Relaxed structures from a DFT study of a Si dangling bond (backed by three Si) near the interface of Si2N2O on Si(001)

They can include metastable forms and reference structures, such as a clean host or a free molecule. Learned potentials proposed many of the starting structures, and made any amorphous part.

A reaction's end (H8N50O25Si161), relaxed in r2SCAN:
244
Lattice="11.5491 0 0 0 11.5491 0 -0.0578 0.2343 28.0609" pbc="T T T"
O 7.325 7.492 0.103
N 11.364 0.227 0.183
N 3.495 3.338 0.366
Si 9.488 3.974 0.73
Si 10.377 7.811 0.701
Si 6.37 11.489 0.759
Si 1.428 0.316 0.91
Si 5.085 3.724 0.928
Si 5.86 7.624 0.859
Si 1.259 7.764 0.88
Si 9.797 0.064 1.067
Si 2.066 4.035 1.148
Si 9.636 5.967 2.044
Si 1.886 9.774 2.026
Si 5.807 1.854 2.139
Si 5.925 9.609 2.142
Si 9.512 2.083 2.22
Si 5.577 5.717 2.2
Si 9.781 9.561 2.206
Si 1.9 6.004 2.348
Si 1.667 2.088 2.407
Si 7.665 5.817 3.423
Si 3.859 9.739 3.396
Si 3.786 1.916 3.502
Si 7.811 9.616 3.545
Si 7.639 1.98 3.598
Si 11.453 5.771 3.571
Si 0.081 9.729 3.597
Si 11.348 2.025 3.728
Si 3.799 5.923 3.682
Si 3.83 3.885 4.873
Si 7.673 3.945 4.883
Si 7.679 7.701 4.897
Si 11.529 7.75 4.9
Si 3.854 7.879 4.925
Si 3.822 11.585 4.89
Si 7.702 11.566 4.903
Si 11.509 0.057 4.997
Si 11.472 3.942 5.025
Si 5.758 0.055 6.249
Si 5.747 3.932 6.242
Si 1.916 0.067 6.293
Si 1.917 3.88 6.263
Si 9.545 3.928 6.324
Si 9.602 7.745 6.284
Si 1.908 7.775 6.27
Si 5.769 7.798 6.291
Si 9.582 11.589 6.328
Si 1.923 1.99 7.649
Si 5.765 2.004 7.602
Si 1.932 5.815 7.604
Si 5.737 5.837 7.63
Si 9.58 1.99 7.657
Si 9.585 5.834 7.677
Si 1.894 9.691 7.65
Si 5.761 9.717 7.657
Si 9.575 9.668 7.676
Si 3.85 2.017 8.987
Si 7.659 2 9.009
Si 11.528 1.995 8.99
Si 0.006 5.793 8.975
Si 3.821 5.81 9.003
Si 7.651 5.827 9.021
Si 3.828 9.71 9.012
Si 7.658 9.715 9.048
Si 11.527 9.685 9.015
Si 0.004 7.716 10.315
Si 3.826 7.747 10.323
Si -0.018 0.089 10.357
Si 3.839 0.121 10.36
Si 7.662 0.112 10.403
Si -0.006 3.893 10.392
Si 3.82 3.899 10.41
Si 7.663 3.897 10.408
Si 7.645 7.758 10.352
Si 9.614 7.723 11.63
Si 9.615 0.101 11.723
Si 1.914 0.16 11.716
Si 5.721 7.719 11.701
Si 1.918 7.754 11.686
Si 5.729 0.122 11.768
Si 1.895 3.894 11.807
Si 5.736 3.877 11.787
Si 9.613 3.888 11.759
Si 9.628 9.65 12.943
Si 1.908 9.737 12.946
Si 5.698 9.67 12.98
Si 5.75 5.81 13.111
Si 1.924 5.868 13.108
Si 9.577 5.855 13.054
Si 5.723 2.006 13.25
Si 9.658 1.977 13.174
Si 1.891 1.993 13.255
Si 7.67 9.537 14.2
Si 3.775 9.695 14.332
Si 0.003 9.821 14.274
Si 11.496 5.989 14.384
Si 7.736 1.935 14.524
Si 3.853 5.799 14.504
Si 7.68 5.772 14.466
Si -0.03 2.036 14.687
Si 3.791 1.984 14.702
Si 7.662 11.362 15.588
Si 7.601 7.745 15.729
Si 3.78 7.802 15.715
Si -0.016 7.994 15.664
Si 0.005 4.188 15.844
Si 7.825 3.884 15.901
Si 3.799 11.44 15.903
Si 11.442 11.489 15.936
Si 3.81 4.002 16.081
Si 9.56 8.216 16.904
Si 5.848 10.69 16.889
Si 1.859 7.867 17.079
Si 5.653 8.175 17.058
Si 5.898 3.673 17.221
Si 9.368 11.114 17.16
Si 9.743 4.414 17.318
Si 1.803 4.645 17.32
Si 1.831 11.105 17.251
O 9.291 1.006 17.992
N 1.695 6.304 18.027
N 1.912 9.447 17.98
N 9.103 9.585 18.05
N 6.086 2.195 18.258
H 10.088 3.345 18.281
O 5.322 7.27 18.433
O 1.497 3.507 18.485
Si 9.772 6.577 18.459
N 1.937 0.66 18.598
N 6.309 4.695 18.622
Si 6.157 0.496 18.717
N 8.261 7.147 19.091
Si 1.734 2.206 19.41
Si 5.505 5.979 19.423
Si 8.855 1.46 19.474
Si 6.644 3.264 19.499
Si 8.3 8.844 19.473
N 11.026 7.042 19.639
N 4.863 11.214 19.605
Si 3.321 0.345 19.706
Si 1.122 6.554 19.679
Si 1.661 9.457 19.684
N 7.503 0.478 19.865
H 7.922 6.669 19.921
O 6.819 9.385 19.937
N 3.378 2.053 19.958
N 8.246 3.018 19.957
N 4.112 5.137 19.997
O 0.081 9.657 20.026
N 2.11 7.912 20.339
O 10.129 1.172 20.435
N 2.524 10.634 20.608
Si 4.123 3.413 20.658
Si 10.85 8.399 20.712
Si 5.513 10.013 20.75
O 5.715 3.118 20.842
N 1.346 5.311 20.782
O 6.267 6.476 20.835
N 0.817 2.487 20.929
N 9.23 8.781 20.938
Si 3.005 5.472 21.246
N 4.727 8.595 21.44
Si 7.495 0.337 21.579
Si 10.854 2.073 21.577
Si 8.438 3.269 21.67
O 10.049 3.5 21.774
Si 1.349 3.896 21.781
Si 3.074 8.132 21.81
N 3.066 3.875 21.878
N 6.03 11.14 21.992
H 7.694 4.439 22.116
Si 5.907 7.453 22.112
O -0.022 8.191 22.179
Si 2.422 10.781 22.283
N 8.72 10.975 22.319
N 8.043 1.771 22.476
N 3.058 6.583 22.518
Si 8.684 9.291 22.472
N 7.171 8.477 22.749
O 3.616 11.72 22.745
O 1.078 11.438 22.841
N 2.579 9.259 22.989
Si 5.139 0.328 23.227
N 10.755 1.43 23.203
Si 9.152 0.717 23.375
N 5.172 2.039 23.399
H 6.039 2.557 23.384
N 0.802 4.242 23.424
N 5.381 6.399 23.479
H 6.797 8.805 23.641
Si 11.097 8.056 23.735
Si 0.816 1.098 23.89
O 7.941 6.042 23.854
N 10.526 6.48 23.913
N 9.735 9.118 23.908
N 2.201 2.133 23.972
Si 3.773 5.986 23.999
Si 3.869 2.621 24.303
Si 11.309 5.083 24.403
N 3.489 4.326 24.451
Si 6.529 5.976 24.622
Si 2.169 9.357 24.644
Si 1.88 3.694 24.689
Si 9.207 5.933 24.809
N 0.864 8.203 24.838
N 5.417 11.358 24.83
H 1.725 10.684 24.945
N 8.532 11.563 24.876
N 9.866 4.339 25.011
H 5.191 10.417 25.133
O 6.54 4.468 25.232
Si 9.229 10.029 25.267
N 3.202 6.803 25.405
O 0.543 0.741 25.453
O 3.422 9.317 25.748
N 0.694 5.499 25.837
O 6.473 7.127 25.778
Si 1.5 6.975 25.873
N 4.127 2.09 25.975
Si 5.396 0.976 26.083
O 8.094 9.219 26.136
N 6.858 1.946 26.2
O 8.941 6.692 26.22
Si 8.256 0.984 26.295
O 10.401 10.517 26.292
N 9.768 1.745 26.38
N 1.624 3.225 26.351
Si 9.749 3.454 26.462
Si 10.982 0.495 26.567
Si 6.87 3.639 26.612
Si 7.741 7.709 26.626
Si 3.519 7.958 26.657
Si 2.94 2.436 27.156
Si 0.794 4.42 27.262
N 8.359 3.915 27.368
N 1.968 7.658 27.39
O 5.39 11.649 27.473
O 5.767 4.241 27.583
N 10.778 4.007 27.698
O 4.7 8.043 27.72
O 2.438 1.002 27.794
H 8.157 10.628 27.764
N 8.127 11.639 27.958

A reaction's end (H8N50O25Si161), relaxed in r2SCAN:
244
Lattice="11.5491 0 0 0 11.5491 0 -0.0578 0.2343 28.0609" pbc="T T T"
O 7.356 7.475 0.104
N 11.325 0.231 0.169
N 3.5 3.333 0.359
Si 9.491 3.911 0.718
Si 6.537 11.483 0.672
Si 1.38 0.333 0.893
Si 5.1 3.699 0.921
Si 5.892 7.629 0.866
Si 1.364 7.767 0.908
Si 9.699 0.097 0.984
Si 10.477 7.807 0.991
Si 2.073 4.023 1.14
Si 1.897 9.808 2.038
Si 5.814 1.81 2.104
Si 9.621 5.869 2.078
Si 5.962 9.643 2.097
Si 9.524 2.062 2.249
Si 5.584 5.709 2.186
Si 9.756 9.674 2.251
Si 1.67 2.086 2.411
Si 1.921 5.98 2.365
Si 7.643 5.813 3.446
Si 3.897 9.757 3.377
Si 3.806 1.917 3.483
Si 7.623 1.989 3.59
Si 11.472 5.775 3.598
Si 7.785 9.617 3.569
Si 0.092 9.747 3.615
Si 11.358 2.042 3.741
Si 3.825 5.928 3.69
Si 3.828 0.045 4.883
Si 3.832 3.881 4.868
Si 7.67 3.937 4.896
Si 7.681 7.703 4.912
Si 11.532 7.765 4.917
Si 3.866 7.896 4.914
Si 7.697 11.581 4.909
Si 11.51 0.075 5.011
Si 11.474 3.947 5.048
Si 5.742 3.937 6.248
Si 1.925 0.072 6.294
Si 5.756 0.061 6.255
Si 1.927 3.895 6.269
Si 9.54 3.936 6.337
Si 9.603 7.749 6.297
Si 1.924 7.785 6.271
Si 5.768 7.802 6.299
Si 9.577 11.595 6.334
Si 5.761 2.01 7.608
Si 1.939 5.827 7.611
Si 5.734 5.842 7.637
Si 1.922 1.997 7.651
Si 9.58 1.995 7.666
Si 9.586 5.84 7.69
Si 1.898 9.699 7.655
Si 5.761 9.724 7.663
Si 9.575 9.676 7.684
Si 3.847 2.023 8.993
Si 7.656 2.007 9.014
Si 11.529 2.001 8.995
Si 0.01 5.801 8.981
Si 3.822 5.818 9.014
Si 7.649 5.834 9.028
Si 3.829 9.715 9.02
Si 11.529 9.691 9.02
Si 7.657 9.721 9.054
Si 0.005 7.722 10.321
Si 3.825 7.755 10.332
Si -0.018 0.094 10.363
Si 3.837 0.127 10.366
Si 7.66 0.119 10.408
Si -0.005 3.899 10.397
Si 3.818 3.905 10.417
Si 7.661 3.902 10.413
Si 7.643 7.764 10.359
Si 9.614 7.729 11.636
Si 9.614 0.107 11.727
Si 1.913 0.165 11.723
Si 5.72 7.725 11.71
Si 1.917 7.759 11.694
Si 5.727 0.128 11.774
Si 1.895 3.899 11.815
Si 5.734 3.882 11.793
Si 9.613 3.894 11.763
Si 9.625 9.656 12.947
Si 1.906 9.743 12.954
Si 5.696 9.677 12.988
Si 5.748 5.815 13.118
Si 1.923 5.872 13.116
Si 9.575 5.86 13.059
Si 9.657 1.982 13.178
Si 1.89 1.997 13.262
Si 5.722 2.011 13.257
Si 7.669 9.543 14.206
Si 3.773 9.7 14.34
Si 0 9.826 14.28
Si 11.493 5.992 14.389
Si 7.735 1.939 14.529
Si 3.852 5.802 14.511
Si 7.679 5.776 14.472
Si 3.79 1.988 14.71
Si 11.517 2.041 14.692
Si 7.661 11.368 15.595
Si 7.6 7.75 15.735
Si 3.778 7.805 15.721
Si -0.02 7.998 15.667
Si 0.002 4.191 15.85
Si 7.823 3.889 15.907
Si 3.798 11.444 15.911
Si 11.439 11.495 15.941
Si 3.808 4.005 16.089
Si 9.559 8.221 16.909
Si 5.847 10.694 16.896
Si 1.855 7.869 17.082
Si 5.651 8.178 17.063
Si 5.898 3.673 17.228
Si 9.368 11.12 17.168
Si 9.74 4.418 17.324
Si 1.799 4.646 17.328
Si 1.827 11.108 17.257
O 9.29 1.011 18.001
N 1.689 6.306 18.03
N 1.906 9.448 17.98
N 9.104 9.591 18.054
N 6.088 2.197 18.264
H 10.083 3.349 18.286
O 5.319 7.27 18.434
O 1.491 3.509 18.492
Si 9.772 6.581 18.465
N 1.932 0.664 18.602
N 6.31 4.697 18.625
Si 6.158 0.498 18.725
N 8.261 7.154 19.092
Si 1.728 2.208 19.419
Si 5.503 5.98 19.425
Si 8.853 1.462 19.485
Si 6.645 3.267 19.506
Si 8.301 8.849 19.479
N 11.022 7.046 19.646
N 4.859 11.215 19.604
Si 3.318 0.346 19.709
Si 1.116 6.557 19.684
Si 1.656 9.457 19.684
N 7.502 0.48 19.874
H 7.917 6.673 19.919
O 6.817 9.387 19.93
N 3.374 2.054 19.962
N 8.245 3.02 19.968
N 4.108 5.139 19.998
O 0.077 9.657 20.028
N 2.107 7.913 20.34
O 10.127 1.169 20.445
N 2.519 10.632 20.604
Si 4.119 3.414 20.663
Si 10.847 8.403 20.722
Si 5.513 10.011 20.748
O 5.712 3.122 20.845
N 1.338 5.314 20.784
O 6.272 6.475 20.833
N 0.81 2.488 20.938
N 9.228 8.788 20.945
Si 2.998 5.473 21.245
N 4.728 8.59 21.433
Si 7.495 0.338 21.591
Si 10.848 2.068 21.592
Si 8.434 3.268 21.685
O 10.047 3.497 21.788
Si 1.34 3.902 21.786
Si 3.076 8.13 21.809
N 3.057 3.878 21.877
N 6.028 11.136 21.988
H 7.694 4.441 22.127
Si 5.909 7.453 22.109
O -0.021 8.198 22.188
Si 2.419 10.78 22.278
N 8.715 10.979 22.338
N 8.038 1.773 22.489
N 3.052 6.582 22.52
Si 8.684 9.296 22.485
N 7.166 8.481 22.749
O 3.611 11.733 22.715
O 1.071 11.423 22.843
N 2.592 9.261 22.988
Si 5.131 0.324 23.217
N 10.751 1.424 23.216
Si 9.136 0.718 23.41
N 5.168 2.036 23.384
H 6.048 2.534 23.42
N 0.804 4.26 23.437
N 5.379 6.388 23.467
H 6.779 8.825 23.629
Si 11.098 8.076 23.748
Si 0.811 1.084 23.892
O 7.943 6.063 23.865
N 10.53 6.499 23.936
N 9.733 9.127 23.918
N 2.199 2.123 23.961
Si 3.773 5.974 23.994
Si 3.873 2.607 24.302
N 3.493 4.314 24.443
Si 11.314 5.102 24.423
Si 6.524 5.966 24.613
Si 2.195 9.363 24.644
Si 1.887 3.676 24.67
Si 9.207 5.944 24.822
N 0.878 8.22 24.848
N 5.398 11.353 24.814
H 1.785 10.701 24.95
N 8.517 11.567 24.905
N 9.869 4.352 25.014
H 5.212 10.406 25.118
O 6.546 4.464 25.223
Si 9.203 10.035 25.283
N 3.207 6.786 25.411
O 0.563 0.715 25.455
O 3.456 9.299 25.739
O 6.432 7.107 25.78
N 0.665 5.536 25.874
Si 1.509 6.986 25.877
N 4.124 2.074 25.971
Si 5.411 0.968 26.07
N 6.856 1.951 26.145
O 8.073 9.191 26.11
O 8.916 6.685 26.241
N 9.788 1.739 26.324
N 1.628 3.241 26.337
O 10.409 10.491 26.286
Si 8.252 0.98 26.369
Si 9.756 3.434 26.444
Si 10.973 0.479 26.545
Si 6.869 3.619 26.598
Si 7.699 7.703 26.606
Si 3.55 7.946 26.652
Si 2.938 2.433 27.146
Si 0.792 4.422 27.258
N 8.364 3.883 27.363
N 1.988 7.674 27.393
O 5.443 11.65 27.459
O 5.777 4.236 27.577
H 10.018 8.184 27.64
N 10.783 3.984 27.695
O 4.715 8.025 27.733
O 2.405 1.013 27.789
N 8.138 0.285 28.004

A reaction's end (H8N50O25Si161), relaxed in r2SCAN:
244
Lattice="11.5491 0 0 0 11.5491 0 -0.0578 0.2343 28.0609" pbc="T T T"
O 7.326 7.428 0.096
N 11.326 0.23 0.186
N 3.501 3.331 0.366
Si 10.394 7.762 0.699
Si 6.529 11.458 0.686
Si 1.39 0.314 0.905
Si 5.098 3.697 0.939
Si 9.666 3.876 0.911
Si 5.872 7.614 0.871
Si 1.274 7.761 0.893
Si 9.7 0.009 1.004
Si 2.082 4.029 1.161
Si 1.888 9.779 2.027
Si 5.82 1.797 2.105
Si 9.674 5.945 2.089
Si 5.962 9.621 2.109
Si 5.592 5.7 2.204
Si 9.774 9.532 2.18
Si 9.547 1.961 2.292
Si 1.679 2.075 2.412
Si 1.928 6.002 2.357
Si 7.676 5.795 3.437
Si 3.887 9.741 3.37
Si 3.813 1.909 3.49
Si 7.82 9.591 3.541
Si 7.623 1.978 3.602
Si 11.497 5.765 3.605
Si 0.072 9.72 3.582
Si 3.823 5.913 3.695
Si 11.389 2.014 3.771
Si 3.84 3.87 4.876
Si 7.682 3.93 4.898
Si 7.692 7.69 4.903
Si -0.006 7.757 4.91
Si 3.871 7.885 4.914
Si 3.835 11.576 4.881
Si 7.712 11.552 4.896
Si 11.522 11.581 5.01
Si 11.491 3.936 5.054
Si 5.769 11.594 6.246
Si 1.935 0.053 6.295
Si 1.938 3.874 6.28
Si 5.753 3.924 6.251
Si 9.553 3.922 6.337
Si 9.613 7.737 6.29
Si 1.928 7.774 6.27
Si 5.778 7.79 6.292
Si 9.587 11.582 6.33
Si 5.773 1.993 7.605
Si 1.945 5.815 7.61
Si 5.742 5.832 7.634
Si 1.934 1.977 7.654
Si 9.588 1.981 7.664
Si 9.593 5.831 7.686
Si 1.909 9.684 7.658
Si 5.771 9.711 7.659
Si 9.582 9.663 7.681
Si -0.012 1.989 8.993
Si 3.859 2.009 8.992
Si 7.665 1.996 9.013
Si 0.017 5.792 8.979
Si 3.829 5.809 9.011
Si 7.656 5.825 9.025
Si -0.014 9.682 9.017
Si 3.84 9.705 9.019
Si 7.665 9.712 9.052
Si 0.01 7.714 10.319
Si 3.833 7.745 10.332
Si 3.846 0.116 10.367
Si 7.667 0.11 10.408
Si 0.001 3.89 10.395
Si 3.826 3.895 10.413
Si 7.667 3.894 10.411
Si 7.649 7.756 10.357
Si -0.012 11.634 10.362
Si 9.619 7.723 11.634
Si 9.62 0.1 11.727
Si 1.919 0.158 11.721
Si 5.727 7.718 11.709
Si 1.923 7.753 11.692
Si 5.735 0.121 11.775
Si 1.901 3.893 11.811
Si 5.74 3.876 11.791
Si 9.618 3.888 11.761
Si 9.63 9.65 12.946
Si 1.91 9.738 12.952
Si 5.701 9.67 12.988
Si 5.753 5.809 13.117
Si 1.926 5.867 13.113
Si 9.58 5.855 13.057
Si 9.662 1.978 13.177
Si 1.894 1.993 13.259
Si 5.726 2.007 13.255
Si 7.673 9.539 14.205
Si 3.776 9.697 14.338
Si 0.004 9.823 14.278
Si 11.497 5.99 14.388
Si 7.739 1.937 14.528
Si 3.854 5.8 14.509
Si 7.683 5.773 14.471
Si -0.028 2.039 14.69
Si 3.793 1.986 14.707
Si 7.664 11.366 15.592
Si 7.602 7.747 15.733
Si 3.779 7.804 15.719
Si -0.018 7.997 15.667
Si 0.003 4.191 15.85
Si 7.825 3.886 15.907
Si 3.8 11.444 15.908
Si 11.44 11.494 15.939
Si 3.807 4.005 16.087
Si 9.559 8.221 16.909
Si 5.849 10.694 16.893
Si 1.857 7.872 17.082
Si 5.652 8.178 17.059
Si 5.896 3.675 17.223
Si 9.368 11.119 17.166
Si 9.741 4.419 17.326
Si 1.799 4.65 17.327
Si 1.829 11.112 17.253
O 9.291 1.009 18.002
N 1.689 6.31 18.032
N 1.908 9.453 17.981
N 9.102 9.591 18.055
N 6.083 2.198 18.262
H 10.085 3.351 18.29
O 5.318 7.275 18.433
O 1.489 3.515 18.495
Si 9.768 6.584 18.466
N 1.93 0.668 18.601
N 6.305 4.699 18.625
Si 6.155 0.5 18.721
N 8.259 7.156 19.098
Si 1.725 2.213 19.417
Si 5.501 5.984 19.422
Si 8.85 1.463 19.483
Si 6.639 3.269 19.503
Si 8.297 8.853 19.479
N 11.019 7.053 19.649
N 4.855 11.221 19.603
Si 3.313 0.352 19.709
Si 1.113 6.564 19.683
Si 1.653 9.465 19.683
N 7.498 0.483 19.875
H 7.917 6.677 19.926
O 6.812 9.39 19.935
N 3.369 2.06 19.964
N 8.24 3.021 19.964
N 4.106 5.145 20
O 0.074 9.668 20.023
N 2.101 7.922 20.343
O 10.121 1.175 20.449
N 2.513 10.641 20.608
Si 4.116 3.421 20.662
Si 10.844 8.414 20.718
Si 5.506 10.02 20.745
O 5.708 3.125 20.845
N 1.337 5.319 20.784
O 6.266 6.485 20.832
N 0.807 2.494 20.94
N 9.225 8.8 20.946
Si 2.996 5.481 21.246
N 4.719 8.603 21.433
Si 7.488 0.346 21.591
Si 10.843 2.078 21.591
Si 8.428 3.274 21.676
O 10.04 3.507 21.786
Si 1.341 3.907 21.783
Si 3.066 8.142 21.813
N 3.058 3.885 21.88
N 6.021 11.144 21.989
H 7.684 4.446 22.113
Si 5.901 7.467 22.101
O -0.023 8.213 22.185
Si 2.411 10.791 22.282
N 8.706 10.989 22.345
N 8.03 1.783 22.49
N 3.04 6.592 22.52
Si 8.679 9.305 22.485
O 3.603 0.194 22.723
N 7.163 8.486 22.751
O 1.065 11.437 22.851
N 2.586 9.274 22.995
Si 5.124 0.331 23.218
N 10.743 1.438 23.217
Si 9.131 0.73 23.41
N 5.166 2.041 23.393
H 6.038 2.55 23.38
N 0.806 4.265 23.435
N 5.366 6.407 23.459
H 6.775 8.831 23.63
Si 11.099 8.092 23.744
O 7.934 6.044 23.834
Si 0.803 1.101 23.896
N 10.532 6.509 23.924
N 9.731 9.136 23.918
N 2.196 2.133 23.973
Si 3.761 5.992 23.996
Si 3.869 2.618 24.304
N 3.492 4.327 24.449
Si 11.327 5.117 24.418
Si 6.515 5.997 24.595
Si 1.886 3.691 24.68
Si 2.186 9.376 24.653
Si 9.204 5.945 24.78
N 0.87 8.231 24.847
N 5.393 11.354 24.816
N 8.526 11.583 24.915
N 9.879 4.361 25.01
H 1.764 10.712 24.957
H 5.203 10.406 25.115
O 6.512 4.482 25.203
Si 9.217 10.046 25.288
N 3.198 6.806 25.406
O 0.532 0.763 25.462
O 6.451 7.136 25.757
O 3.439 9.315 25.753
N 0.674 5.537 25.866
Si 1.499 7.002 25.885
N 4.129 2.088 25.979
Si 5.391 0.954 26.083
O 8.09 9.194 26.111
N 6.851 1.943 26.169
O 8.879 6.628 26.23
N 1.628 3.25 26.347
O 10.416 10.518 26.286
Si 8.246 0.963 26.389
N 9.756 1.771 26.387
Si 9.789 3.453 26.441
Si 6.777 3.597 26.545
Si 10.97 0.5 26.573
Si 7.713 7.718 26.617
Si 3.533 7.956 26.664
Si 2.933 2.434 27.158
H 8.372 5.034 27.197
N 8.336 4.01 27.301
Si 0.814 4.446 27.268
N 1.981 7.67 27.399
O 5.435 11.639 27.465
O 5.773 4.247 27.582
N 10.781 4.02 27.699
O 4.713 8.024 27.726
O 2.399 1.009 27.784
N 8.129 0.265 28.01

A reaction's end (H8N50O25Si161), relaxed in HSE06:
244
Lattice="11.5491 0 0 0 11.5491 0 -0.0578 0.2343 28.0609" pbc="T T T"
O 7.342 7.487 0.094
N 11.327 0.227 0.165
N 3.505 3.324 0.369
Si 9.504 3.911 0.726
Si 6.545 11.497 0.674
Si 1.379 0.33 0.892
Si 5.1 3.692 0.94
Si 5.882 7.634 0.859
Si 1.361 7.76 0.908
Si 9.704 0.101 0.978
Si 10.475 7.805 1.011
Si 2.081 4.016 1.142
Si 1.892 9.804 2.039
Si 5.819 1.808 2.123
Si 9.624 5.866 2.092
Si 5.961 9.65 2.093
Si 5.583 5.713 2.19
Si 9.532 2.061 2.253
Si 9.757 9.681 2.255
Si 1.673 2.081 2.413
Si 1.922 5.977 2.367
Si 3.896 9.759 3.375
Si 3.807 1.914 3.488
Si 7.642 5.814 3.451
Si 7.632 1.991 3.598
Si 11.475 5.774 3.603
Si 7.783 9.62 3.568
Si 0.092 9.748 3.619
Si 11.363 2.042 3.746
Si 3.825 5.931 3.693
Si 3.827 0.043 4.887
Si 3.833 3.88 4.868
Si 7.672 3.94 4.901
Si 7.681 7.706 4.913
Si 11.532 7.765 4.918
Si 3.864 7.901 4.915
Si 7.699 11.58 4.912
Si 11.513 0.075 5.015
Si 11.478 3.946 5.053
Si 1.926 0.072 6.298
Si 5.757 0.061 6.256
Si 1.931 3.895 6.272
Si 5.742 3.937 6.25
Si 9.543 3.938 6.34
Si 1.923 7.787 6.272
Si 5.767 7.804 6.299
Si 9.603 7.75 6.298
Si 9.579 11.595 6.336
Si 5.76 2.01 7.609
Si 1.94 5.828 7.611
Si 5.734 5.843 7.637
Si 1.923 1.997 7.653
Si 9.58 1.995 7.667
Si 9.586 5.842 7.692
Si 1.898 9.699 7.657
Si 5.762 9.725 7.664
Si 9.576 9.676 7.686
Si 3.847 2.024 8.994
Si 7.656 2.007 9.014
Si 11.529 2.002 8.996
Si 0.011 5.801 8.982
Si 3.822 5.819 9.014
Si 7.648 5.835 9.028
Si 3.829 9.716 9.02
Si 11.529 9.691 9.021
Si 7.657 9.722 9.055
Si 0.005 7.723 10.321
Si 3.825 7.756 10.331
Si -0.018 0.095 10.363
Si 3.836 0.128 10.366
Si 7.659 0.119 10.408
Si -0.005 3.9 10.398
Si 3.817 3.906 10.417
Si 7.661 3.903 10.413
Si 7.643 7.766 10.359
Si 9.614 7.729 11.635
Si 9.614 0.107 11.727
Si 1.912 0.165 11.722
Si 5.719 7.729 11.707
Si 1.917 7.759 11.693
Si 5.726 0.13 11.773
Si 1.893 3.899 11.815
Si 5.733 3.883 11.792
Si 9.612 3.894 11.763
Si 9.626 9.656 12.946
Si 1.907 9.743 12.952
Si 5.694 9.679 12.987
Si 5.745 5.82 13.113
Si 1.921 5.873 13.114
Si 9.574 5.861 13.058
Si 9.656 1.982 13.177
Si 1.888 1.996 13.261
Si 5.719 2.012 13.255
Si 7.668 9.546 14.202
Si 3.772 9.698 14.339
Si 0.001 9.827 14.278
Si 11.492 5.994 14.389
Si 7.732 1.943 14.526
Si 3.85 5.803 14.508
Si 7.674 5.782 14.465
Si 3.787 1.985 14.707
Si 11.515 2.039 14.691
Si 7.658 11.369 15.592
Si 3.773 7.805 15.721
Si 7.598 7.755 15.729
Si -0.022 8.001 15.667
Si -0.002 4.191 15.848
Si 7.814 3.896 15.898
Si 3.795 11.439 15.91
Si 11.438 11.492 15.942
Si 3.805 4.003 16.081
Si 9.553 8.229 16.908
Si 5.845 10.688 16.894
Si 1.851 7.866 17.085
Si 5.652 8.175 17.057
Si 5.894 3.666 17.227
Si 9.364 11.121 17.164
Si 9.728 4.431 17.31
Si 1.797 4.643 17.325
Si 1.828 11.102 17.263
O 9.288 1.003 18.005
N 1.686 6.303 18.027
N 1.905 9.444 17.983
N 9.103 9.594 18.047
N 6.086 2.192 18.26
H 10.048 3.36 18.274
O 5.327 7.256 18.419
O 1.498 3.497 18.481
Si 9.77 6.59 18.459
N 1.939 0.657 18.609
N 6.305 4.686 18.623
Si 6.157 0.495 18.725
N 8.263 7.163 19.088
Si 1.732 2.206 19.421
Si 5.502 5.973 19.419
Si 8.849 1.458 19.485
Si 6.641 3.258 19.504
Si 8.304 8.856 19.473
N 11.022 7.044 19.64
N 4.861 11.214 19.603
Si 3.319 0.341 19.712
Si 1.117 6.554 19.681
Si 1.661 9.452 19.687
N 7.496 0.482 19.875
H 7.907 6.684 19.908
O 6.821 9.395 19.928
N 3.373 2.05 19.967
N 8.243 3.016 19.963
N 4.109 5.131 19.995
O 0.087 9.65 20.036
N 2.11 7.906 20.338
O 10.122 1.171 20.443
N 2.531 10.623 20.609
Si 4.119 3.414 20.659
Si 10.849 8.398 20.718
Si 5.519 10.017 20.749
O 5.709 3.118 20.841
N 1.343 5.311 20.781
O 6.264 6.475 20.825
N 0.808 2.49 20.933
N 9.233 8.797 20.936
Si 3 5.473 21.239
N 4.732 8.595 21.432
Si 7.495 0.339 21.59
Si 10.846 2.067 21.587
Si 8.435 3.261 21.677
O 10.045 3.492 21.781
Si 1.343 3.899 21.786
Si 3.081 8.132 21.802
N 3.059 3.88 21.875
N 6.027 11.141 21.991
H 7.695 4.433 22.122
Si 5.907 7.451 22.103
O -0.035 8.178 22.186
Si 2.424 10.775 22.284
N 8.71 10.979 22.339
N 8.042 1.769 22.484
N 3.068 6.583 22.509
Si 8.685 9.295 22.477
N 7.169 8.475 22.737
O 3.615 11.719 22.738
O 1.082 11.434 22.838
N 2.584 9.252 22.985
Si 5.134 0.326 23.226
N 10.754 1.421 23.207
Si 9.14 0.718 23.403
N 5.164 2.036 23.391
H 6.039 2.538 23.412
N 0.8 4.26 23.433
N 5.383 6.391 23.468
H 6.784 8.818 23.616
Si 11.09 8.07 23.746
Si 0.813 1.091 23.886
O 7.945 6.053 23.87
N 9.732 9.129 23.91
N 2.194 2.136 23.961
Si 3.776 5.977 23.987
N 10.525 6.497 23.953
Si 3.865 2.61 24.302
N 3.49 4.321 24.44
Si 11.312 5.097 24.423
Si 6.526 5.979 24.619
Si 2.182 9.35 24.64
Si 1.885 3.691 24.677
Si 9.203 5.939 24.834
N 0.871 8.206 24.843
N 5.411 11.361 24.823
H 1.751 10.683 24.937
N 8.529 11.578 24.904
N 9.872 4.355 25.027
H 5.199 10.423 25.134
O 6.547 4.491 25.257
Si 9.209 10.043 25.276
O 0.562 0.715 25.446
N 3.205 6.797 25.4
O 3.436 9.303 25.742
O 6.436 7.137 25.765
N 0.69 5.513 25.86
Si 1.511 6.977 25.868
N 4.125 2.081 25.97
Si 5.422 0.987 26.069
N 6.868 1.964 26.143
O 8.089 9.197 26.109
O 8.905 6.686 26.246
N 9.796 1.744 26.328
N 1.636 3.235 26.341
O 10.413 10.495 26.278
Si 8.26 0.987 26.37
Si 10.976 0.48 26.54
Si 9.764 3.436 26.455
Si 6.881 3.627 26.612
Si 7.698 7.717 26.602
Si 3.538 7.949 26.649
Si 2.943 2.431 27.15
Si 0.803 4.414 27.258
N 8.377 3.882 27.377
N 1.979 7.663 27.389
O 5.452 11.679 27.463
O 5.795 4.22 27.608
N 10.792 3.989 27.7
O 4.699 8.02 27.733
H 10.01 8.173 27.661
O 2.406 1.013 27.795
N 8.143 0.296 28.005
